Relaxed surfaces of Y3GeN2 (P63/mmc)

Miller indices refer to the conventional cell with roughly a = 3.5 Å, c = 20.0 Å. A slab's termination, or an adsorbate's site, needn't be the most stable one. Unless it was free, the lattice is the bulk crystal's, which may come from another functional.

A (10-10) slab (6 Ge, 12 N and 18 Y atoms), relaxed in r2SCAN with the first 26 atoms held:
36
Lattice="3.5006 0 0 0 19.9476 0 0 0 27.4266" pbc="T T F"
Y 1.75 0 10.682
Ge 1.75 4.987 10.682
Y 1.75 9.974 10.682
Y 0 2.727 11.692
Y 0 7.247 11.692
N 0 11.422 11.692
N 0 18.499 11.692
N 1.75 1.449 12.703
N 1.75 8.525 12.703
Y 1.75 12.701 12.703
Y 1.75 17.221 12.703
Y 0 0 13.713
Ge 0 4.987 13.713
Y 0 9.974 13.713
Ge 0 14.961 13.713
Y 1.75 2.727 14.724
Y 1.75 7.247 14.724
N 1.75 11.422 14.724
N 1.75 18.499 14.724
N 0 1.449 15.734
N 0 8.525 15.734
Y 0 12.701 15.734
Y 0 17.221 15.734
Y 1.75 0 16.745
Y 1.75 9.974 16.745
Ge 1.75 14.961 16.745
Ge 0 4.987 8.583
Y 1.75 2.636 8.708
Y 1.75 7.338 8.708
N 0 1.427 9.727
N 0 8.546 9.727
N 0 11.401 17.7
N 0 18.52 17.7
Y 1.75 12.61 18.718
Y 1.75 17.311 18.718
Ge 0 14.961 18.844

A (10-10) slab (6 Ge, 12 N and 18 Y atoms), relaxed in r2SCAN with the first 28 atoms held:
36
Lattice="3.5006 0 0 0 19.9476 0 0 0 27.4266" pbc="T T F"
Ge 0 4.987 7.333
Y 1.75 2.636 7.458
Y 1.75 7.338 7.458
N 0 1.427 8.477
N 0 8.546 8.477
Y 1.75 0 9.432
Ge 1.75 4.987 9.432
Y 1.75 9.974 9.432
Y 0 2.727 10.442
Y 0 7.247 10.442
N 0 11.422 10.442
N 0 18.499 10.442
N 1.75 1.449 11.453
N 1.75 8.525 11.453
Y 1.75 12.701 11.453
Y 1.75 17.221 11.453
Y 0 0 12.463
Ge 0 4.987 12.463
Y 0 9.974 12.463
Ge 0 14.961 12.463
Y 1.75 2.727 13.474
Y 1.75 7.247 13.474
N 1.75 11.422 13.474
N 1.75 18.499 13.474
N 0 1.449 14.484
N 0 8.525 14.484
Y 0 12.701 14.484
Y 0 17.221 14.484
Y 1.75 0.053 15.389
Y 1.75 9.921 15.389
Ge 1.75 14.961 15.856
N 0 11.394 16.438
N 0 18.527 16.438
Y 1.75 12.517 17.492
Y 1.75 17.405 17.492
Ge 0 14.961 17.856

A (10-10) slab with O added as an adsorbate (12 Ge, 24 N, 1 O and 36 Y atoms), relaxed in r2SCAN with the first 56 atoms held:
73
Lattice="7.0013 0 0 0 19.9476 0 0 0 27.4266" pbc="T T F"
Ge 0 4.987 7.333
Ge 3.501 4.987 7.333
Y 1.75 2.636 7.458
Y 5.251 2.636 7.458
Y 1.75 7.338 7.458
Y 5.251 7.338 7.458
N 0 1.427 8.477
N 3.501 1.427 8.477
N 0 8.546 8.477
N 3.501 8.546 8.477
Y 1.75 0 9.432
Y 5.251 0 9.432
Ge 1.75 4.987 9.432
Ge 5.251 4.987 9.432
Y 1.75 9.974 9.432
Y 5.251 9.974 9.432
Y 0 2.727 10.442
Y 3.501 2.727 10.442
Y 0 7.247 10.442
Y 3.501 7.247 10.442
N 0 11.422 10.442
N 3.501 11.422 10.442
N 0 18.499 10.442
N 3.501 18.499 10.442
N 1.75 1.449 11.453
N 5.251 1.449 11.453
N 1.75 8.525 11.453
N 5.251 8.525 11.453
Y 1.75 12.701 11.453
Y 5.251 12.701 11.453
Y 1.75 17.221 11.453
Y 5.251 17.221 11.453
Y 0 0 12.463
Y 3.501 0 12.463
Ge 0 4.987 12.463
Ge 3.501 4.987 12.463
Y 0 9.974 12.463
Y 3.501 9.974 12.463
Ge 0 14.961 12.463
Ge 3.501 14.961 12.463
Y 1.75 2.727 13.474
Y 5.251 2.727 13.474
Y 1.75 7.247 13.474
Y 5.251 7.247 13.474
N 1.75 11.422 13.474
N 5.251 11.422 13.474
N 1.75 18.499 13.474
N 5.251 18.499 13.474
N 0 1.449 14.484
N 3.501 1.449 14.484
N 0 8.525 14.484
N 3.501 8.525 14.484
Y 0 12.701 14.484
Y 3.501 12.701 14.484
Y 0 17.221 14.484
Y 3.501 17.221 14.484
Y 1.741 0.022 15.439
Y 5.261 0.022 15.439
Y 1.752 9.925 15.39
Y 5.25 9.925 15.39
Ge 1.622 14.965 15.813
Ge 5.379 14.965 15.814
N 3.501 18.573 16.234
N 0 11.373 16.436
N 3.5 11.369 16.431
N 0.001 18.64 16.382
Y 1.745 12.545 17.456
Y 5.256 12.545 17.456
Ge 3.501 14.912 17.598
Y 1.924 17.498 17.731
Y 5.078 17.497 17.731
Ge 0 14.98 17.931
O 3.501 17.975 18.971

A (10-10) slab with O added as an adsorbate (12 Ge, 24 N, 1 O and 36 Y atoms), relaxed in r2SCAN with the first 56 atoms held:
73
Lattice="7.0013 0 0 0 19.9476 0 0 0 27.4266" pbc="T T F"
Ge 0 4.987 7.333
Ge 3.501 4.987 7.333
Y 1.75 2.636 7.458
Y 5.251 2.636 7.458
Y 1.75 7.338 7.458
Y 5.251 7.338 7.458
N 0 1.427 8.477
N 3.501 1.427 8.477
N 0 8.546 8.477
N 3.501 8.546 8.477
Y 1.75 0 9.432
Y 5.251 0 9.432
Ge 1.75 4.987 9.432
Ge 5.251 4.987 9.432
Y 1.75 9.974 9.432
Y 5.251 9.974 9.432
Y 0 2.727 10.442
Y 3.501 2.727 10.442
Y 0 7.247 10.442
Y 3.501 7.247 10.442
N 0 11.422 10.442
N 3.501 11.422 10.442
N 0 18.499 10.442
N 3.501 18.499 10.442
N 1.75 1.449 11.453
N 5.251 1.449 11.453
N 1.75 8.525 11.453
N 5.251 8.525 11.453
Y 1.75 12.701 11.453
Y 5.251 12.701 11.453
Y 1.75 17.221 11.453
Y 5.251 17.221 11.453
Y 0 0 12.463
Y 3.501 0 12.463
Ge 0 4.987 12.463
Ge 3.501 4.987 12.463
Y 0 9.974 12.463
Y 3.501 9.974 12.463
Ge 0 14.961 12.463
Ge 3.501 14.961 12.463
Y 1.75 2.727 13.474
Y 5.251 2.727 13.474
Y 1.75 7.247 13.474
Y 5.251 7.247 13.474
N 1.75 11.422 13.474
N 5.251 11.422 13.474
N 1.75 18.499 13.474
N 5.251 18.499 13.474
N 0 1.449 14.484
N 3.501 1.449 14.484
N 0 8.525 14.484
N 3.501 8.525 14.484
Y 0 12.701 14.484
Y 3.501 12.701 14.484
Y 0 17.221 14.484
Y 3.501 17.221 14.484
Y 1.75 0.061 15.381
Y 5.252 0.061 15.381
Y 1.758 9.931 15.398
Y 5.243 9.931 15.398
Ge 1.685 14.96 15.885
Ge 5.316 14.96 15.885
N 0 11.388 16.392
N 3.501 11.357 16.427
N 0 18.513 16.444
N 3.501 18.549 16.447
Y 1.698 12.536 17.525
Y 5.303 12.536 17.525
Y 1.779 17.454 17.499
Y 5.222 17.454 17.499
Ge 3.501 14.976 17.768
Ge 0 15.12 17.876
O 0 13.412 18.668

A (10-10) slab (12 Ge, 24 N and 36 Y atoms), relaxed in r2SCAN with the first 56 atoms held:
72
Lattice="7.0013 0 0 0 19.9476 0 0 0 27.4266" pbc="T T F"
Ge 0 4.987 7.333
Ge 3.501 4.987 7.333
Y 1.75 2.636 7.458
Y 5.251 2.636 7.458
Y 1.75 7.338 7.458
Y 5.251 7.338 7.458
N 0 1.427 8.477
N 3.501 1.427 8.477
N 0 8.546 8.477
N 3.501 8.546 8.477
Y 1.75 0 9.432
Y 5.251 0 9.432
Ge 1.75 4.987 9.432
Ge 5.251 4.987 9.432
Y 1.75 9.974 9.432
Y 5.251 9.974 9.432
Y 0 2.727 10.442
Y 3.501 2.727 10.442
Y 0 7.247 10.442
Y 3.501 7.247 10.442
N 0 11.422 10.442
N 3.501 11.422 10.442
N 0 18.499 10.442
N 3.501 18.499 10.442
N 1.75 1.449 11.453
N 5.251 1.449 11.453
N 1.75 8.525 11.453
N 5.251 8.525 11.453
Y 1.75 12.701 11.453
Y 5.251 12.701 11.453
Y 1.75 17.221 11.453
Y 5.251 17.221 11.453
Y 0 0 12.463
Y 3.501 0 12.463
Ge 0 4.987 12.463
Ge 3.501 4.987 12.463
Y 0 9.974 12.463
Y 3.501 9.974 12.463
Ge 0 14.961 12.463
Ge 3.501 14.961 12.463
Y 1.75 2.727 13.474
Y 5.251 2.727 13.474
Y 1.75 7.247 13.474
Y 5.251 7.247 13.474
N 1.75 11.422 13.474
N 5.251 11.422 13.474
N 1.75 18.499 13.474
N 5.251 18.499 13.474
N 0 1.449 14.484
N 3.501 1.449 14.484
N 0 8.525 14.484
N 3.501 8.525 14.484
Y 0 12.701 14.484
Y 3.501 12.701 14.484
Y 0 17.221 14.484
Y 3.501 17.221 14.484
Y 1.75 0.054 15.386
Y 5.252 0.054 15.386
Y 1.75 9.919 15.388
Y 5.251 9.919 15.388
Ge 1.748 14.96 15.856
Ge 5.253 14.96 15.856
N 0 11.394 16.441
N 3.5 11.394 16.441
N 0.001 18.525 16.439
N 3.501 18.526 16.44
Y 1.75 12.503 17.495
Y 5.251 12.503 17.495
Y 1.751 17.417 17.497
Y 5.251 17.416 17.497
Ge 0 14.963 17.882
Ge 3.501 14.96 17.883
